Relaxed surfaces of TbMo2Al4 (I4/mmm)

Miller indices refer to the conventional cell with roughly a = 6.7 Å, c = 5.3 Å. A slab's termination, or an adsorbate's site, needn't be the most stable one. Unless it was free, the lattice is the bulk crystal's, which may come from another functional.

A (110) slab (8 Al, 4 Mo and 2 Tb atoms), relaxed in RPBE with the first 7 atoms held:
14
Lattice="5.3915 0 0 2.6957 4.8018 0 0 0 23.1181" pbc="T T F"
Al 0 0 9.556
Mo 1.348 2.401 10.091
Mo 4.044 2.401 10.091
Al 2.696 0 10.626
Tb 0 0 12.492
Al 2.696 1.866 12.492
Al 5.391 2.936 12.492
Tb 2.696 0 7.651
Al 5.391 1.806 7.685
Al 2.696 2.996 7.685
Al 2.696 0 14.727
Mo 1.348 2.401 14.724
Mo 4.044 2.401 14.724
Al 0 0 15.533

A (110) slab (8 Al, 4 Mo and 2 Tb atoms), relaxed in RPBE with the first 7 atoms held:
14
Lattice="5.3915 0 0 2.6957 4.8018 0 0 0 23.1181" pbc="T T F"
Tb 2.696 0 6.401
Al 5.391 1.806 6.435
Al 2.696 2.996 6.435
Al 0 0 8.306
Mo 1.348 2.401 8.841
Mo 4.044 2.401 8.841
Al 2.696 0 9.376
Al 2.696 1.777 11.269
Al 5.391 3.025 11.269
Tb 0 0 11.362
Al 2.696 0 13.55
Mo 1.348 2.401 13.5
Mo 4.044 2.401 13.5
Al 0 0 14.37

A (110) slab (8 Al, 4 Mo and 2 Tb atoms), relaxed in RPBE with the first 7 atoms held:
14
Lattice="5.3915 0 0 2.6957 4.8018 0 0 0 23.1181" pbc="T T F"
Al 0 0 6.335
Al 2.696 0 7.141
Mo 1.348 2.401 7.144
Mo 4.044 2.401 7.144
Tb 0 0 9.376
Al 2.696 1.866 9.376
Al 5.391 2.936 9.376
Al 2.696 0 11.287
Mo 1.348 2.401 11.821
Mo 4.044 2.401 11.821
Al 0 0 12.306
Tb 2.696 0 14.248
Al 5.391 1.789 14.21
Al 2.696 3.013 14.21

A (110) slab with O added as an adsorbate (24 Al, 12 Mo, 1 O and 6 Tb atoms), relaxed in RPBE with the first 21 atoms held:
43
Lattice="8.0872 4.8018 0 -8.0872 4.8018 0 0 0 23.1181" pbc="T T F"
Al 0 0 6.335
Al -2.696 4.802 6.335
Al 2.696 4.802 6.335
Mo -4.044 2.401 7.144
Mo -1.348 2.401 7.144
Mo 1.348 2.401 7.144
Mo 4.044 2.401 7.144
Al -5.391 4.802 7.141
Al 0 4.802 7.141
Al 5.391 4.802 7.141
Mo -1.348 7.203 7.144
Mo 1.348 7.203 7.144
Tb 0 0 9.376
Al -2.696 1.866 9.376
Al 2.696 1.866 9.376
Al 0 2.936 9.376
Tb -2.696 4.802 9.376
Tb 2.696 4.802 9.376
Al 0 6.667 9.376
Al -2.696 7.738 9.376
Al 2.696 7.738 9.376
Al -5.401 4.802 11.293
Al 0.01 4.802 11.284
Al 5.393 4.802 11.297
Mo -4.041 2.417 11.837
Mo -1.352 2.42 11.842
Mo 1.347 2.402 11.832
Mo -4.041 7.187 11.837
Mo -1.352 7.183 11.842
Mo 1.347 7.202 11.832
Al -2.689 4.802 12.254
Al 2.704 4.802 12.327
Al 8.081 4.802 12.331
Al 0.014 1.791 14.249
Al -2.697 2.962 14.204
Al 2.685 3.009 14.244
Tb -5.312 4.802 14.243
Tb -0.037 4.802 14.229
Al -2.697 6.641 14.204
Al 2.685 6.594 14.244
Al 0.014 7.812 14.249
Tb 5.395 4.802 14.289
O -2.768 4.802 14.726

A (110) slab with O added as an adsorbate (24 Al, 12 Mo, 1 O and 6 Tb atoms), relaxed in RPBE with the first 21 atoms held:
43
Lattice="8.0872 4.8018 0 -8.0872 4.8018 0 0 0 23.1181" pbc="T T F"
Al 0 0 6.335
Al -2.696 4.802 6.335
Al 2.696 4.802 6.335
Mo -4.044 2.401 7.144
Mo -1.348 2.401 7.144
Mo 1.348 2.401 7.144
Mo 4.044 2.401 7.144
Al -5.391 4.802 7.141
Al 0 4.802 7.141
Al 5.391 4.802 7.141
Mo -1.348 7.203 7.144
Mo 1.348 7.203 7.144
Tb 0 0 9.376
Al -2.696 1.866 9.376
Al 2.696 1.866 9.376
Al 0 2.936 9.376
Tb -2.696 4.802 9.376
Tb 2.696 4.802 9.376
Al 0 6.667 9.376
Al -2.696 7.738 9.376
Al 2.696 7.738 9.376
Al -5.401 4.8 11.246
Al -0.005 4.806 11.294
Al 5.377 4.802 11.308
Mo -4.044 2.411 11.83
Mo 1.335 2.386 11.841
Mo -4.064 7.18 11.808
Mo -1.363 7.213 11.828
Mo 1.343 7.208 11.837
Mo -1.353 2.413 11.853
Al -2.717 4.803 12.312
Al 2.694 4.806 12.297
Al 8.074 4.799 12.331
Al -2.726 3.025 14.234
Al 2.723 3.074 14.246
Tb -5.425 4.761 14.169
Al 2.676 6.541 14.228
Al -2.643 6.586 14.221
Al 0.011 7.779 14.232
Al 0.028 1.772 14.265
Tb -0.005 4.781 14.266
Tb 5.375 4.766 14.326
O 4.326 2.904 15.209
